Trigonal TiSb2O6F2 from first principles

TiSb2O6F2 was modelled from TiP2O6F2 (P-3m1; itself a constructed crystal) by replacing P by Sb.

How was it computed?
The geometry is from r2SCAN+D3(BJ) (VASP, 520 eV cutoff) under symmetry constraints. Single-point runs followed with G0W0@r2SCAN (VASP).

Computing times, on virtual CPUs of a shared Intel Xeon server
Method | k-points | One run
r2SCAN+D3(BJ) (VASP) | 6×6×5 | not given
r2SCAN+D3(BJ) (GPAW) | 6×6×5 | 12 min on 8 CPUs
r2SCAN+rVV10 (VASP) | 6×6×5 | not given
DD-RSH-CAM (VASP) | 4×4×3 | not given
G0W0@r2SCAN (VASP) | 3×3×3 | not given
evGW0@r2SCAN (VASP) | 3×3×2 | not given
G0W0+BSE (VASP) | 7×7×5 | not given
One run is the wall time to compute the 11-atom cell from scratch, at fixed geometry with those k-points, plus any analysis of its bands, orbitals and charges, which differs between methods. One run of DD-RSH-CAM (VASP) leaves out the run for its permittivity. The time of a method with +BSE in its name includes its semilocal bands and screening, but not the run whose gap it borrows.

The cell's proportions changed by 29% as it relaxed. A machine-learned potential finds that this structure, once disturbed, distorts and gains at least 93 meV per atom. The G0W0@r2SCAN gap is rough, as its basis and k-mesh aren't fully converged. Spin-orbit coupling is left out of the properties listed below, though the crystal holds Sb.

What does the calculation predict?
Property | Method and value
Band gap (eV) | r2SCAN+D3(BJ) gives 2.20, G0W0@r2SCAN gives 3.63
Formation energy (eV/atom) | r2SCAN+D3(BJ) gives −1.962
Volume per atom (Å³) | r2SCAN+D3(BJ) gives 13.58
Harmonic-mean electron mass (m_e) | r2SCAN+D3(BJ) gives 0.463

In r2SCAN+D3(BJ) the gap is direct; the valence edge is mainly O p. In GPAW, r2SCAN+D3(BJ) gives a band gap of 2.47 eV and a harmonic-mean electron mass of 0.506 m_e. The self-consistent evGW0@r2SCAN in the program VASP gives a band gap of 3.94 eV. The machine-learned potential SevenNet-0+D3(BJ) disagrees on the volume per atom, giving 15.42 Å³. The hybrid DD-RSH-CAM in the program VASP disagrees on the band gap, giving 4.61 eV. The hybrid HSE06+D3 in the program VASP has no result, as it relaxes the crystal to another structure. Excitons were added by the Bethe-Salpeter equation (G0W0+BSE, in VASP), on r2SCAN bands moved rigidly to the gap of G0W0@r2SCAN. In tests, such excitons' binding energies lay 10 to 90% above those of published calculations. The ions are held still. In a polar crystal their screening weakens the real binding, at times severalfold if it is well under 1 eV. The equation's k-mesh and limited bands can put its refractive index 5% off, or 10% near the absorption edge. Too narrow a borrowed gap puts the excitons too low by as much, and an index too high. In G0W0+BSE, the lowest direct exciton's binding energy is 0.59 eV and the mean refractive index at 589 nm is 2.18. The binding energy counts from the smallest direct gap, and that exciton is dark or weak.

What is known of its stability?
At 0 K, the machine-learned potential SevenNet-0+D3(BJ) finds it unstable, with imaginary vibration at the zone centre (down to 94i cm⁻¹).

Where are the atoms?
The crystal is trigonal (P-3m1). Its primitive cell in extended XYZ format, in Å:
11
Lattice="5.8938 0 0 -2.9469 5.1042 0 0 0 4.9638" pbc="T T T"
O -1.582 4.316 1.13
O 4.529 0.788 3.833
O 0 1.576 1.13
O 2.947 3.529 3.833
O 1.582 4.316 1.13
O 1.364 0.788 3.833
F 0 3.403 3.304
F 2.947 1.701 1.66
Sb 0 3.403 1.399
Sb 2.947 1.701 3.565
Ti 0 0 0